Relaxed surfaces of Sc4HgS2 (Cmcm)

Miller indices refer to the conventional cell with roughly a = 3.7 Å, b = 12.0 Å, c = 12.6 Å. A slab's termination, or an adsorbate's site, needn't be the most stable one. Unless it was free, the lattice is the bulk crystal's, which may come from another functional.

A (130) slab (8 Hg, 16 S and 32 Sc atoms), relaxed in r2SCAN:
56
Lattice="8.2079 0 0 0 12.6598 0 0 0 24.8378" pbc="T T F"
Hg 7.86 9.495 7.532
Sc 2.499 9.495 7.821
S 3.175 7.029 7.861
S 3.175 11.96 7.861
Sc 5.607 7.787 7.975
Sc 5.607 11.202 7.975
S 6.541 0.835 8.401
S 6.541 5.495 8.401
Sc 0.777 6.35 8.5
Sc 0.777 12.639 8.5
Sc 4.09 1.437 8.962
Sc 4.09 4.892 8.962
Hg 1.764 3.165 9.098
Sc 7.098 3.165 9.281
Hg 5.562 9.495 10.222
Sc 0.293 9.495 10.27
Sc 3.183 7.805 10.462
Sc 3.183 11.184 10.462
S 0.732 7.067 10.865
S 0.732 11.923 10.865
Sc 6.46 6.363 10.986
Sc 6.46 12.627 10.986
S 4.051 0.727 11.371
S 4.051 5.603 11.371
Sc 1.639 1.507 11.548
Sc 1.639 4.823 11.548
Sc 4.647 3.165 11.752
Hg 7.513 3.165 12.037
Hg 2.972 9.495 12.801
Sc 5.839 9.495 13.086
Sc 0.638 7.837 13.29
Sc 0.638 11.153 13.29
S 6.434 7.057 13.466
S 6.434 11.933 13.466
Sc 4.025 0.033 13.852
Sc 4.025 6.297 13.852
S 1.546 0.737 13.973
S 1.546 5.593 13.973
Sc 7.302 1.475 14.376
Sc 7.302 4.855 14.376
Sc 1.984 3.165 14.568
Hg 4.924 3.165 14.616
Sc 3.387 9.495 15.557
Hg 0.514 9.495 15.74
Sc 6.395 7.767 15.876
Sc 6.395 11.222 15.876
Sc 1.5 0.02 16.338
Sc 1.5 6.309 16.338
S 3.944 7.165 16.437
S 3.944 11.825 16.437
Sc 4.878 1.457 16.863
Sc 4.878 4.872 16.863
S 7.311 0.699 16.977
Sc 7.987 3.165 17.016
S 7.311 5.63 16.977
Hg 2.625 3.165 17.306

A (023) slab (12 Hg, 24 S and 48 Sc atoms), relaxed in r2SCAN:
84
Lattice="7.3719 0 0 1.843 22.1691 0 0 0 25.2926" pbc="T T F"
Sc 3.695 2.475 7.923
Sc 7.363 2.474 7.899
Sc 3.611 21.857 7.862
Sc 7.446 21.859 7.86
Sc 1.844 18.126 8.023
Sc 3.682 6.423 8.621
Sc 7.376 6.423 8.623
S 1.843 8.187 8.64
S 5.529 8.188 8.619
S 3.722 19.49 8.848
S 7.337 19.49 8.846
Hg 1.838 4.251 9.105
Hg 5.533 4.265 9.113
S 3.685 0.411 9.338
S 1.842 11.634 9.289
S 5.528 11.695 9.298
S 7.372 0.467 9.42
Hg 1.843 15.638 9.42
Sc 3.694 9.811 9.53
Sc 7.363 9.811 9.53
Sc 3.624 13.39 9.744
Sc 7.431 13.39 9.745
Hg 5.531 15.695 9.76
Sc 1.844 20.388 10.519
Sc 5.529 20.356 10.452
Sc 3.516 17.623 10.693
Sc 7.544 17.624 10.693
Sc 1.865 1.394 10.855
Sc 5.506 1.393 10.854
Sc 1.843 7.422 11.219
Sc 5.529 7.395 11.19
Sc 3.681 4.544 11.315
Sc 7.377 4.548 11.323
Sc 1.842 11.382 11.908
Sc 5.528 11.441 11.922
S 3.676 13.164 12.233
S 7.381 13.164 12.233
S 7.37 2.266 12.446
S 3.687 2.273 12.456
Hg 3.73 9.225 12.567
Hg 7.328 9.224 12.567
Sc 1.843 14.94 12.646
Sc 5.529 14.94 12.646
Hg 3.73 20.656 12.726
Hg 7.328 20.655 12.725
S 1.845 5.444 12.846
S 5.527 5.437 12.836
S 3.676 16.715 13.059
S 7.382 16.715 13.059
Sc 5.53 18.438 13.37
Sc 1.844 18.498 13.384
Sc 1.838 3.162 13.969
Sc 5.534 3.166 13.977
Sc 3.686 0.315 14.103
Sc 7.372 0.289 14.073
Sc 3.709 6.318 14.439
Sc 7.349 6.317 14.438
Sc 3.514 12.255 14.599
Sc 7.542 12.256 14.599
Sc 1.842 9.492 14.774
Sc 5.529 9.523 14.84
Hg 5.527 14.184 15.533
Sc 3.627 16.49 15.548
Sc 7.434 16.49 15.548
Sc 3.695 20.069 15.762
Sc 7.364 20.069 15.762
S 1.843 7.243 15.872
Hg 1.843 14.241 15.873
S 5.53 7.299 15.955
S 1.844 18.246 16.003
S 5.53 18.184 15.995
Hg 3.681 3.446 16.18
Hg 7.376 3.46 16.188
S 3.721 10.39 16.447
S 7.335 10.39 16.445
Sc 1.839 1.288 16.669
Sc 5.533 1.287 16.672
S 1.843 21.693 16.653
S 5.529 21.691 16.674
Sc 1.842 11.754 17.269
Sc 1.852 5.236 17.393
Sc 5.52 5.235 17.369
Sc 3.612 8.02 17.433
Sc 7.447 8.023 17.431

A (134) slab (10 Hg, 20 S and 40 Sc atoms), relaxed in r2SCAN:
70
Lattice="8.2079 0 0 1.7237 16.7037 0 0 0 26.1386" pbc="T T F"
Hg 8.723 16.699 7.609
Sc 4.152 0.091 7.831
S 4.595 10.769 8.203
Sc 8.224 14 8.333
S 3.37 2.401 8.429
Sc 0.939 1.599 8.533
S 8.192 3.883 9.071
Sc 5.733 3.123 9.188
Sc 2.48 11.498 9.314
S 8.148 11.682 9.389
Sc 2.974 15.062 9.51
Sc 2.427 4.37 9.667
Sc 4.605 8.732 9.653
Hg 5.878 14.851 9.733
Sc 5.73 12.014 10.105
Hg 4.694 5.947 10.309
S 2.253 9.173 10.273
Sc 8.273 16.495 10.411
Sc 7.477 5.786 10.597
S 0.803 0.507 10.767
Sc 3.243 1.304 10.953
Sc 8.212 9.847 11.254
S 5.712 1.976 11.357
Sc 8.789 13.312 11.437
Sc 8.179 2.751 11.554
S 5.658 9.929 11.593
Sc 2.387 7.068 11.707
Hg 3.497 13.194 11.658
S 8.167 7.461 12.352
Sc 3.25 10.343 12.396
Hg 2.397 4.17 12.478
Sc 5.316 4.182 12.54
Sc 5.791 14.697 12.526
S 8.23 15.418 12.779
Sc 5.725 7.818 13.069
Sc 2.483 16.169 13.069
S 3.22 0.218 13.359
Sc 5.659 0.939 13.613
Sc 6.134 11.453 13.599
Sc 8.2 5.292 13.743
Hg 9.053 11.466 13.66
S 3.283 8.174 13.787
Sc 9.063 8.567 14.432
Hg 7.953 2.442 14.481
S 5.791 5.707 14.546
Sc 3.271 12.885 14.585
Sc 2.661 2.324 14.701
S 5.738 13.659 14.781
Sc 3.237 5.788 14.885
Sc 8.207 14.331 15.186
S 2.439 15.129 15.372
Sc 3.973 9.849 15.542
Sc 4.901 15.844 15.728
Hg 6.755 9.688 15.829
S 0.989 6.462 15.866
Sc 5.72 3.621 16.034
Hg 5.572 0.784 16.405
Sc 6.845 6.903 16.485
Sc 9.023 11.266 16.472
Sc 0.268 0.574 16.628
S 3.302 3.954 16.75
Sc 0.762 4.137 16.825
Sc 5.717 12.512 16.951
S 3.258 11.752 17.068
Sc 2.303 14.037 17.606
S 8.08 13.235 17.71
Sc 3.226 1.635 17.806
S 6.855 4.866 17.936
Sc 7.298 15.544 18.307
Hg 4.451 15.64 18.53

A (134) slab (16 Hg, 32 S and 64 Sc atoms), relaxed in r2SCAN:
112
Lattice="8.2079 0 0 1.7237 16.7037 0 0 0 32.3327" pbc="T T F"
Hg 6.961 0.024 7.615
Sc 4.121 0.07 7.818
S 4.603 10.802 8.2
Sc 8.249 14.007 8.339
S 3.372 2.382 8.432
Sc 0.942 1.577 8.533
S 8.204 3.862 9.069
Sc 5.745 3.079 9.186
Sc 2.486 11.531 9.307
S 8.152 11.691 9.391
Sc 2.991 15.06 9.507
Sc 4.609 8.763 9.642
Sc 2.45 4.364 9.662
Hg 5.905 14.866 9.756
Sc 5.735 12.035 10.115
Hg 4.701 5.979 10.272
S 2.258 9.207 10.276
Sc 8.295 16.491 10.424
Sc 7.484 5.77 10.573
S 0.815 0.507 10.775
Sc 3.263 1.257 10.939
Sc 8.206 9.858 11.256
S 5.716 1.947 11.382
Sc 8.778 13.295 11.463
Sc 8.169 2.754 11.557
S 5.652 9.953 11.599
Sc 2.352 7.075 11.659
Hg 3.492 13.21 11.667
S 8.138 7.455 12.35
Sc 3.246 10.37 12.398
Sc 5.205 4.152 12.473
Hg 2.304 4.261 12.482
Sc 5.813 14.664 12.554
S 8.249 15.428 12.779
Sc 5.697 7.832 13.038
Sc 2.511 16.131 13.052
S 3.227 0.192 13.35
Sc 6.196 11.465 13.593
Sc 5.656 0.926 13.677
Sc 8.105 5.278 13.746
S 3.242 8.193 13.736
Hg 9.083 11.491 13.727
Sc 9.03 8.606 14.428
Hg 8.002 2.458 14.467
S 5.685 5.668 14.466
Sc 2.658 2.336 14.583
Sc 3.308 12.912 14.566
S 5.748 13.648 14.866
Sc 3.224 6.017 15.112
Sc 8.215 14.349 15.113
S 2.451 15.126 15.426
Sc 3.816 9.703 15.701
Sc 4.882 15.88 15.715
Sc 5.638 3.478 15.813
S 0.787 6.439 15.805
Hg 6.684 9.652 15.775
S 3.214 3.865 16.528
Sc 6.571 6.826 16.52
Sc 0.186 0.6 16.632
Hg 5.526 0.651 16.558
Sc 9.051 11.127 16.618
S 3.273 11.882 16.907
Sc 0.777 4.287 17.22
Sc 5.718 12.658 17.22
S 8.185 13.359 17.467
Sc 1.343 7.968 17.75
Sc 2.417 14.095 17.766
Sc 3.179 1.698 17.905
S 6.524 4.636 17.867
Hg 4.207 7.846 17.866
S 0.759 2.111 18.597
Sc 4.104 5.026 18.587
Hg 4.849 15.517 18.606
Sc 6.553 9.378 18.655
Sc 7.737 15.543 18.739
S 8.982 10.112 18.983
Sc 6.512 2.471 19.295
Sc 3.214 10.876 19.281
S 5.684 11.58 19.554
Sc 8.12 12.343 19.779
Hg 1.698 6.043 19.851
Sc 7.005 6.152 19.86
Sc 2.479 16.637 19.935
S 4.071 2.848 19.983
S 6.557 0.351 20.733
Sc 1.649 3.228 20.673
Hg 2.233 13.797 20.665
Sc 4.04 7.55 20.776
Sc 5.154 13.713 20.87
S 6.493 8.357 20.951
Sc 4.003 0.446 21.077
Sc 8.947 9.047 21.394
S 3.187 9.797 21.558
Sc 4.726 4.533 21.759
Sc 5.638 10.516 21.909
S 1.743 1.097 22.057
Hg 7.508 4.325 22.061
Sc 8.198 14.973 22.217
Hg 8.028 12.141 22.577
Sc 7.6 1.54 22.691
Sc 1.552 5.939 22.671
Sc 2.734 11.947 22.826
S 5.78 15.316 22.942
Sc 3.239 15.477 23.025
Sc 6.464 7.225 23.147
S 4.006 6.442 23.264
Sc 3.059 8.726 23.8
S 8.837 7.922 23.901
Sc 5.684 13 23.994
S 9.33 16.206 24.133
Sc 8.088 10.234 24.515
Hg 5.248 10.28 24.718

A (116) slab (12 Hg, 24 S and 48 Sc atoms), relaxed in r2SCAN:
84
Lattice="6.3401 0 0 0.0886 24.6586 0 0 0 25.9636" pbc="T T F"
Sc 2.086 23.091 7.622
Hg 1.291 1.28 7.796
S 3.076 20.739 7.839
S 5.447 4.835 8.282
S 3.11 7.812 8.259
Sc 5.001 0.101 8.417
Sc 3.508 3.195 8.473
Sc 5.148 9.305 8.589
Sc 1.042 6.427 8.858
Sc 3.365 12.154 8.851
S 5.137 16.332 8.945
Sc 4.127 18.686 9
Hg 0.66 11.435 9.066
Sc 1.147 20.166 9.42
Sc 6.195 14.096 9.569
Hg 0.298 22.884 9.732
S 1.985 17.808 9.757
Sc 4.226 6.266 10.013
Sc 3.893 21.93 10.05
S 2.247 4.659 10.1
Sc 2.285 0.231 10.242
S 4.382 1.723 10.233
Sc 0.082 3.312 10.183
Sc 2.401 9.325 10.245
Sc 3.216 15.736 10.608
S 4.201 13.347 10.868
Hg 6.208 8.211 11.002
Sc 6.295 17.151 11.135
Sc 5.205 10.996 11.285
Hg 5.463 19.934 11.451
S 1.034 14.879 11.634
Sc 3.196 3.16 11.929
Sc 5.308 0.217 12.033
S 1.079 1.71 11.953
Sc 2.783 18.876 12.05
S 3.279 23.37 12.095
Sc 1.539 6.059 12.152
Sc 2.165 12.64 12.195
Sc 1.197 21.865 12.213
Hg 5.147 5.23 12.607
S 3.135 10.27 12.558
Sc 4.179 7.984 13.008
Sc 5.375 14.094 12.955
S 0.079 11.809 13.406
Hg 4.407 16.848 13.357
Sc 2.017 0.214 13.751
Sc 1.05 9.439 13.769
Sc 1.675 16.019 13.811
Sc 0.431 3.203 13.914
Sc 4.246 21.861 13.931
S 6.364 23.367 13.869
Sc 6.358 18.918 14.035
S 2.135 20.369 14.011
S 2.181 7.2 14.33
Hg 4.091 2.145 14.512
Sc 4.349 11.083 14.679
Sc 3.26 4.928 14.829
Hg 3.346 13.867 14.961
S 5.354 8.732 15.096
Sc 6.339 6.343 15.356
Sc 0.813 12.753 15.718
S 5.172 20.355 15.73
Sc 0.93 21.848 15.722
Sc 3.133 18.766 15.78
Sc 5.661 0.148 15.914
S 0.968 17.419 15.864
Sc 5.328 15.813 15.95
S 1.229 4.27 16.207
Hg 3.005 23.853 16.232
Sc 3.359 7.982 16.395
Sc 2.067 1.912 16.544
Hg 2.554 10.643 16.898
Sc 5.428 3.393 16.964
S 4.417 5.747 17.018
Sc 6.189 9.925 17.113
Sc 2.172 15.651 17.106
Sc 4.407 12.774 17.374
Sc 6.047 18.884 17.491
Sc 4.553 21.978 17.546
S 0.104 14.266 17.704
S 4.107 17.243 17.682
S 0.139 1.34 18.125
Hg 1.923 20.798 18.168
Sc 1.217 23.646 18.342

A (011) slab (6 Hg, 12 S and 24 Sc atoms), relaxed in r2SCAN with the first 17 atoms held:
42
Lattice="3.686 0 0 0 17.5348 0 0 0 28.3357" pbc="T T F"
Sc 1.843 6.866 11.83
Hg 0 0.633 12.071
Sc 1.843 15.917 12.126
Sc 0 9.687 12.37
S 1.843 4.432 12.516
S 0 7.415 13.518
Sc 1.843 2.16 13.664
Sc 0 13.464 13.908
Hg 1.843 11.214 13.963
Sc 0 4.981 14.205
S 1.843 15.128 14.529
Sc 1.843 8.022 15.207
Sc 0 16.79 15.207
S 1.843 0.916 15.885
Sc 0 11.063 16.209
Sc 0 2.58 16.506
Hg 1.843 4.831 16.451
Sc 0 2.805 7.55
S 0 0.334 8.056
Sc 1.843 5.538 8.093
S 1.843 3.279 9.158
Sc 0 15.819 9.474
Hg 0 7.05 9.622
Sc 1.843 9.263 9.599
Sc 1.843 0.867 9.811
S 0 10.991 9.958
Sc 0 3.921 10.782
Sc 1.843 12.363 11.156
S 0 14.206 11.445
Sc 1.843 13.897 16.747
S 0 8.622 16.898
S 1.843 11.612 17.85
Sc 0 6.358 18.067
Sc 1.843 0.149 18.288
Hg 0 15.282 18.449
Sc 1.843 9.188 18.603
S 0 1.791 19.027
Sc 1.843 3.649 19.253
Sc 0 12.315 19.342
S 0 5.102 20.434
Sc 1.843 6.838 20.746
Hg 0 9.316 20.771

A (023) slab (6 Hg, 12 S and 24 Sc atoms), relaxed in r2SCAN with the first 16 atoms held:
42
Lattice="3.686 0 0 1.843 22.1691 0 0 0 24.9383" pbc="T T F"
Sc 3.686 17.483 10.56
Sc 1.843 1.365 10.914
Sc 3.686 4.544 11.296
Sc 1.843 7.417 11.268
Sc 1.843 11.424 12.03
S 3.686 13.177 12.31
S 3.686 2.294 12.449
Hg 3.686 9.228 12.528
Sc 1.843 14.94 12.646
S 1.843 5.416 12.843
Hg 3.686 20.651 12.764
S 3.686 16.702 12.983
Sc 1.843 18.456 13.263
Sc 3.686 0.294 14.024
Sc 1.843 3.166 13.996
Sc 3.686 6.345 14.378
Sc 3.686 2.478 7.911
Sc 3.686 21.87 7.858
Sc 1.843 18.069 8.022
Sc 3.686 6.429 8.651
S 1.843 8.183 8.669
S 3.686 19.526 8.874
Hg 1.843 4.257 9.098
S 3.686 0.457 9.39
S 1.843 11.622 9.388
Hg 1.843 15.564 9.428
Sc 3.686 9.802 9.567
Sc 3.686 13.333 9.798
Sc 1.843 20.384 10.471
Sc 3.686 12.237 14.729
Sc 1.843 9.496 14.8
Sc 3.686 16.579 15.483
Hg 1.843 14.346 15.572
Sc 3.686 20.077 15.725
S 1.843 7.243 15.884
S 1.843 18.257 15.917
Hg 3.686 3.45 16.195
S 3.686 10.325 16.404
Sc 1.843 1.28 16.645
S 1.843 21.693 16.622
Sc 1.843 5.234 17.378
Sc 3.686 8.018 17.375

A (012) slab (8 Hg, 16 S and 32 Sc atoms), relaxed in r2SCAN:
56
Lattice="3.686 0 0 0 27.3692 0 0 0 26.1288" pbc="T T F"
S 0 1.299 7.468
Sc 1.843 8.58 8.502
S 0 14.307 8.549
Hg 0 21.762 8.663
Sc 0 5.802 8.766
Sc 1.843 12.558 8.753
S 0 17.814 8.848
Sc 0 26.604 8.796
Sc 1.843 2.148 8.946
Sc 1.843 19.535 9.108
Sc 1.843 16.016 9.273
Sc 1.843 23.89 9.32
Hg 0 10.475 9.513
S 0 3.612 10.122
S 1.843 6.739 10.205
Hg 1.843 27.196 11.004
Sc 0 13.84 11.198
Sc 0 17.883 11.484
Sc 1.843 4.678 11.6
Sc 0 7.863 11.575
S 1.843 19.659 11.605
Sc 1.843 11.044 11.667
S 1.843 23.27 11.778
Sc 0 25.063 11.829
Sc 0 21.445 11.873
Sc 0 1.858 12.043
Hg 1.843 15.775 12.357
S 1.843 8.924 13.053
S 0 12.112 13.076
Hg 0 5.261 13.772
Sc 1.843 19.178 14.085
Sc 1.843 23.343 14.3
Sc 1.843 26.96 14.256
S 0 25.135 14.351
S 0 1.376 14.524
Sc 0 9.992 14.462
Sc 0 16.358 14.529
Sc 1.843 3.153 14.645
Sc 1.843 13.173 14.554
Sc 1.843 7.196 14.931
Hg 0 21.209 15.125
S 0 14.296 15.924
S 1.843 17.423 16.007
Hg 1.843 10.561 16.616
Sc 0 24.516 16.809
Sc 0 5.02 16.856
Sc 0 1.501 17.021
Sc 0 18.888 17.182
S 1.843 3.222 17.281
Sc 1.843 21.801 17.332
Sc 0 8.478 17.376
Sc 1.843 15.233 17.363
Hg 1.843 26.643 17.466
S 1.843 6.729 17.58
Sc 0 12.456 17.627
S 1.843 19.736 18.661

A (045) slab (12 Hg, 24 S and 48 Sc atoms), relaxed in r2SCAN with the first 34 atoms held:
84
Lattice="3.686 0 0 1.843 39.5105 0 0 0 27.8469" pbc="T T F"
S 1.843 21.894 11.67
Hg 3.686 25.718 11.691
S 3.686 29.672 11.819
Sc 3.686 3.734 11.997
Sc 1.843 6.598 12.221
Sc 1.843 31.398 12.309
Sc 3.686 16.687 12.398
Sc 1.843 19.551 12.622
S 3.686 33.124 12.799
S 3.686 1.391 12.948
Hg 3.686 37.077 12.928
Sc 1.843 34.846 13.232
Sc 1.843 10.522 13.331
Sc 3.686 22.684 13.281
S 1.843 4.467 13.614
Hg 3.686 8.292 13.635
S 3.686 12.245 13.763
Sc 1.843 25.818 13.94
Sc 3.686 28.682 14.165
Sc 1.843 13.971 14.253
Sc 1.843 38.771 14.341
Sc 1.843 2.124 14.566
S 3.686 15.697 14.743
Hg 3.686 19.65 14.871
S 1.843 23.475 14.892
Sc 3.686 5.258 15.225
Sc 1.843 17.42 15.175
Sc 3.686 32.606 15.274
S 3.686 26.551 15.558
Hg 1.843 30.375 15.579
S 1.843 34.329 15.707
Sc 1.843 8.391 15.884
Sc 3.686 11.255 16.108
Sc 3.686 36.055 16.197
Sc 3.686 23.207 7.634
S 1.843 24.962 7.747
Hg 1.843 20.748 7.901
Sc 1.843 34.965 8.014
Sc 3.686 38.762 8.126
Sc 3.686 2.028 8.43
S 1.843 28.397 8.74
Sc 3.686 26.539 8.756
S 3.686 36.355 8.975
Hg 1.843 32.358 9.222
Sc 3.686 30.084 9.325
Sc 3.686 5.897 9.532
Sc 1.843 17.961 9.642
S 1.843 7.648 9.716
S 1.843 39.385 9.711
Hg 1.843 3.695 9.779
Sc 3.686 21.145 10.037
Sc 1.843 24.011 10.251
Sc 3.686 34.229 10.519
Sc 1.843 37.071 10.64
Sc 3.686 9.191 10.743
S 1.843 11.049 10.732
Hg 1.843 15.112 10.884
S 3.686 18.824 11.049
Sc 1.843 0.707 11.257
Sc 3.686 12.737 11.306
Sc 1.843 27.961 11.326
Sc 1.843 21.377 16.362
Sc 3.686 24.205 16.491
Hg 3.686 2.224 16.789
S 1.843 6.061 16.786
S 1.843 37.752 16.911
Sc 1.843 0.008 17.04
Hg 1.843 13.212 17.165
Sc 3.686 15.406 17.242
Sc 1.843 27.278 17.214
S 3.686 9.111 17.542
S 1.843 17.036 17.807
Sc 3.686 18.857 17.793
Sc 3.686 30.457 17.856
Sc 1.843 33.13 17.942
Sc 1.843 3.927 18.097
Sc 3.686 6.73 18.328
Hg 1.843 24.323 18.714
S 3.686 28.123 18.749
S 1.843 20.374 18.863
Sc 3.686 22.127 19.018
S 1.843 31.179 19.529
Sc 3.686 25.997 20.069
Sc 1.843 28.775 20.297

A (012) slab (8 Hg, 16 S and 32 Sc atoms), relaxed in r2SCAN with the first 18 atoms held:
56
Lattice="3.686 0 0 0 27.3692 0 0 0 26.9531" pbc="T T F"
Hg 0 10.454 11.277
S 0 3.566 12.076
S 1.843 6.713 12.071
Hg 1.843 27.194 12.871
Sc 0 13.876 13.062
Sc 0 17.947 13.31
S 1.843 19.722 13.366
Sc 1.843 4.627 13.5
Sc 0 7.829 13.477
Sc 1.843 11.031 13.453
Sc 0 21.513 13.477
S 1.843 23.304 13.587
Sc 0 25.079 13.643
Sc 0 1.781 13.891
Hg 1.843 15.833 14.083
S 1.843 8.944 14.882
S 0 12.092 14.877
Hg 0 5.203 15.677
Sc 0 3.217 7.532
S 1.843 8.962 7.525
Sc 0 7.213 7.738
S 1.843 12.495 7.795
Sc 1.843 0.443 7.885
Sc 0 10.678 8.243
Sc 0 14.176 8.167
Hg 1.843 5.135 8.502
S 1.843 25.659 9.162
S 0 1.404 9.261
Sc 1.843 8.465 10.18
Sc 1.843 12.57 10.438
Hg 0 21.8 10.488
Sc 1.843 2.545 10.579
S 0 14.326 10.608
S 0 17.89 10.619
Sc 0 26.687 10.644
Sc 0 5.674 10.663
Sc 1.843 16.094 10.883
Sc 1.843 19.61 10.869
Sc 1.843 23.974 11.067
Sc 1.843 19.054 15.821
Sc 1.843 26.985 15.886
Sc 1.843 23.433 16.092
Sc 1.843 13.253 16.204
Sc 0 9.984 16.308
S 0 25.192 16.295
Sc 1.843 3.094 16.361
Sc 0 16.299 16.359
S 0 1.342 16.559
Hg 0 21.219 16.633
Sc 1.843 7.184 16.69
S 0 14.183 17.675
S 1.843 17.326 17.882
Sc 0 18.956 18.389
Hg 1.843 9.961 18.506
Sc 1.843 15.037 19.102
Sc 0 12.181 19.175

A (131) slab (8 Hg, 16 S and 32 Sc atoms), relaxed in r2SCAN with the first 17 atoms held:
56
Lattice="8.2079 0 0 2.4829 12.9496 0 0 0 25.2827" pbc="T T F"
Sc 8.118 9.876 10.813
S 5.695 10.571 11.254
Sc 3.242 11.23 11.66
S 8.997 11.89 12.065
Sc 6.574 12.584 12.506
Sc 5.636 6.051 12.777
Hg 7.999 7.749 12.794
S 3.212 5.237 12.893
Sc 2.663 7.723 12.916
Sc 8.967 4.469 12.991
Sc 7.063 1.215 13.067
S 6.514 3.701 13.09
Hg 1.728 1.189 13.188
Sc 4.091 2.886 13.206
Sc 5.636 9.303 13.476
S 3.212 9.998 13.917
Sc 8.967 10.657 14.323
S 8.138 6.413 7.361
S 3.294 4.85 7.509
Hg 4.63 8.89 7.534
Sc 2.356 7.155 7.606
Sc 5.713 5.715 7.838
Sc 7.457 8.805 7.844
Hg 6.714 2.547 7.926
Sc 3.877 2.492 7.989
Sc 0.879 4.146 8.003
Sc 2.345 10.423 8.263
S 8.131 11.175 8.418
Sc 5.715 11.714 9.077
S 3.286 12.467 9.291
Sc 6.59 0.162 9.796
Sc 8.145 6.616 10.094
Hg 2.297 8.335 10.156
Sc 5.223 8.298 10.226
Sc 1.368 1.776 10.305
Sc 3.222 5.062 10.272
S 5.693 5.819 10.295
S 9.018 4.269 10.483
Hg 4.263 1.738 10.569
Sc 6.592 3.478 10.555
S 6.521 11.345 14.713
Sc 4.097 11.957 15.239
Sc 3.22 5.442 15.372
Sc 6.533 3.863 15.536
Hg 5.549 7.135 15.547
Sc 8.428 7.181 15.454
Sc 4.764 0.681 15.556
Sc 1.657 2.399 15.722
S 8.971 4.728 15.756
Hg 7.569 0.806 15.854
S 4.101 3.11 15.942
Sc 3.198 8.774 16.08
Sc 6.446 9.846 16.682
S 8.972 9.31 16.758
Sc 10.012 11.5 17.424
S 4.162 10.636 17.533

A (001) slab (4 Hg, 8 S and 16 Sc atoms), relaxed in r2SCAN with the first 10 atoms held:
28
Lattice="6.3401 0 0 -2.1429 7.0536 0 0 0 27.5598" pbc="T T F"
Sc 3.099 0.941 13.008
Sc 2.027 4.468 13.008
S 1.033 2.24 13.78
S -0.039 5.767 13.78
Sc 0 0 14.51
Sc -1.071 3.527 14.51
S 4.236 1.287 15.24
S 3.165 4.814 15.24
Sc 2.17 2.585 16.012
Sc 1.099 6.112 16.012
S 4.509 1.345 7.463
Sc 0 0.121 8.636
Sc -1.035 3.407 8.621
S -0.013 5.742 8.721
S 1.192 2.32 8.828
Sc 3.159 0.897 9.535
Sc 2.04 4.526 9.728
Sc 0.422 2.083 11.338
Sc -0.719 5.533 11.3
Hg 4.023 3.095 11.359
Hg 2.958 6.73 11.384
Hg -0.03 3.86 17.458
Hg 1.112 0.321 17.58
Sc 4.782 1.442 17.706
Sc 3.658 4.969 17.854
Sc 1.822 2.551 19.174
Sc 0.802 5.94 19.196
S 2.62 4.632 20.204

A (133) slab (10 Hg, 20 S and 40 Sc atoms), relaxed in r2SCAN with the first 27 atoms held:
70
Lattice="8.2079 0 0 -0.7592 15.0686 0 0 0 26.8915" pbc="T T F"
S 0.789 12.246 11.317
Sc 3.153 3.758 11.37
Sc 3.242 12.999 11.496
Sc 4.091 7.171 11.622
S 5.695 13.752 11.675
Sc -0.089 14.555 11.854
S 0.729 4.252 12.027
Hg 3.033 1.068 12.471
Sc 5.905 1.001 12.575
Sc 6.484 4.726 12.64
Sc 7.063 8.451 12.705
Hg 1.728 8.384 12.809
S 4.031 5.199 13.253
Sc 4.091 9.965 13.426
S 6.514 10.768 13.605
Sc 0.67 2.281 13.658
Sc 0.759 11.521 13.785
Sc 1.608 5.693 13.911
S 3.212 12.275 13.964
Sc 5.636 13.078 14.143
S 6.454 2.775 14.316
Hg -0.209 14.659 14.76
Sc 4.001 3.248 14.929
Sc 2.663 14.592 14.864
Sc 4.58 6.974 14.994
Hg 7.452 6.906 15.098
S 1.548 3.722 15.542
S 5.411 7.035 7.427
Hg 6.845 11.399 8.351
Sc 4.008 11.489 8.414
Sc 3.281 7.793 8.486
S 0.797 8.066 8.571
S 3.316 13.83 8.798
Sc 0.907 13.013 8.957
Sc 6.577 8.521 9.12
S 0.725 0.274 9.221
Sc 5.446 5.212 9.154
Sc 5.71 14.617 9.384
Sc 3.172 0.901 9.683
S 3.078 5.668 9.725
Hg 5.488 2.508 10.11
Sc 1.307 9.95 10.275
Sc 0.059 2.381 10.46
Hg 4.237 9.818 10.543
Sc 0.811 6.46 10.588
S 6.493 6.673 10.922
Sc 6.557 11.444 11.13
Sc 1.587 8.497 15.743
S 4.027 9.291 15.83
Sc 6.443 0.858 16.01
Sc 7.326 4.172 16.234
Sc 6.471 10.024 16.157
S 0.704 10.821 16.219
Sc 3.153 11.571 16.455
S 4.035 1.3 16.61
Hg 5.516 13.234 16.937
Sc 1.54 1.654 17.059
Sc 2.223 5.587 17.137
Sc 0.22 13.133 17.171
Hg 5.016 5.538 17.432
S 7.377 2.254 17.946
Sc 7.3 7.148 17.875
Sc 4.007 8.444 18.141
Sc 3.146 14.405 18.206
Sc 4.959 2.916 18.272
S 1.546 7.719 18.364
Sc 0.579 10.057 18.583
S 6.362 9.27 18.809
Sc 5.554 11.62 19.102
Hg 2.711 11.8 19.268
